Relaxed crystal structures

Pr4Ni8H (Pmm2), no spin, relaxed in r2SCAN:
{"group": "Pmm2", "cell": {"a": 5.141, "b": 5.192, "c": 7.468}, "sites": [["Pr", "1a", 0, 0, 0], ["Pr", "1b", 0, 0.5, 0.2318], ["Pr", "1c", 0.5, 0, 0.7315], ["Pr", "1d", 0.5, 0.5, 0.4771], ["Ni", "2e", 0.2541, 0, 0.3546], ["Ni", "2f", 0.2515, 0.5, 0.8591], ["Ni", "2g", 0, 0.2684, 0.6041], ["Ni", "2h", 0.5, 0.2504, 0.1054], ["H", "1a", 0, 0, 0.6982]]}

Pr7Ni3 (P63mc), relaxed in BEEF-vdW:
{"group": "P6_3mc", "cell": {"a": 10.075, "c": 6.448}, "sites": [["Pr", "2b", "1/3", "2/3", 0], ["Pr", "6c", 0.1254, 0.8746, 0.2121], ["Pr", "6c", 0.4608, 0.5392, 0.5204], ["Ni", "6c", 0.1888, 0.8112, 0.7688]]}

Pr5Ni19 (R-3m), relaxed in r2SCAN:
{"group": "R-3m", "cell": {"a": 4.981, "c": 48.291}, "sites": [["Pr", "3a", 0, 0, 0], ["Pr", "6c", 0, 0, 0.0782], ["Pr", "6c", 0, 0, 0.1514], ["Ni", "3b", 0, 0, 0.5], ["Ni", "6c", 0, 0, 0.2515], ["Ni", "6c", 0, 0, 0.3333], ["Ni", "6c", 0, 0, 0.4148], ["Ni", "18h", 0.1665, 0.8335, 0.2927], ["Ni", "18h", 0.166, 0.834, 0.4554]]}

Pr2Ni10H (Cmm2), no spin, relaxed in r2SCAN:
{"group": "Cmm2", "cell": {"a": 4.926, "b": 8.738, "c": 7.825}, "sites": [["Pr", "2a", 0, 0, 0], ["Pr", "2a", 0, 0, 0.5013], ["Ni", "4e", 0, 0.3164, -0.0013], ["Ni", "4e", 0, 0.3372, 0.5005], ["Ni", "2b", 0, 0.5, 0.2495], ["Ni", "2b", 0, 0.5, 0.7526], ["Ni", "4c", 0.25, 0.25, 0.2552], ["Ni", "4c", 0.25, 0.25, 0.7457], ["H", "2b", 0, 0.5, 0.0376]]}
